Relaxed crystal structures

AgIn5 (P4/mmm), relaxed in r2SCAN:
{"group": "P4/mmm", "cell": {"a": 3.277, "c": 13.568}, "sites": [["Ag", "1a", 0, 0, 0], ["In", "1d", 0.5, 0.5, 0.5], ["In", "2g", 0, 0, 0.3215], ["In", "2h", 0.5, 0.5, 0.142]]}

In5ON4 (P-3m1), relaxed in r2SCAN:
{"group": "P-3m1", "cell": {"a": 3.549, "c": 29.033}, "sites": [["In", "2c", 0, 0, 0.0497], ["N", "2d", "1/3", "2/3", 0.0774], ["In", "2d", "1/3", "2/3", 0.1508], ["N", "2d", "2/3", "1/3", 0.177], ["In", "2d", "2/3", "1/3", 0.2504], ["N", "2c", 0, 0, 0.2767], ["In", "2c", 0, 0, 0.35], ["N", "2d", "1/3", "2/3", 0.3766], ["In", "2d", "1/3", "2/3", 0.4496], ["O", "2d", "2/3", "1/3", 0.4684]]}

InN (P63mc), relaxed in r2SCAN:
{"group": "P6_3mc", "cell": {"a": 3.54, "c": 11.499}, "sites": [["In", "2a", 0, 0, 0], ["N", "2a", 0, 0, 0.1887], ["In", "2b", "1/3", "2/3", 0.2504], ["N", "2b", "1/3", "2/3", 0.4386]]}

InN (P63mc), relaxed in r2SCAN:
{"group": "P6_3mc", "cell": {"a": 3.539, "c": 17.272}, "sites": [["In", "2a", 0, 0, 0], ["N", "2a", 0, 0, 0.1252], ["In", "2b", "1/3", "2/3", 0.1663], ["N", "2b", "1/3", "2/3", 0.2918], ["In", "2b", "2/3", "1/3", 0.3332], ["N", "2b", "2/3", "1/3", 0.4588]]}

InN (R3m), relaxed in r2SCAN:
{"group": "R3m", "cell": {"a": 3.539, "c": 43.16}, "sites": [["In", "3a", 0, 0, 0], ["N", "3a", 0, 0, 0.0503], ["In", "3a", 0, 0, 0.1333], ["N", "3a", 0, 0, 0.1835], ["In", "3a", 0, 0, 0.4001], ["N", "3a", 0, 0, 0.4502], ["In", "3a", 0, 0, 0.6001], ["N", "3a", 0, 0, 0.6503], ["In", "3a", 0, 0, 0.8667], ["N", "3a", 0, 0, 0.917]]}
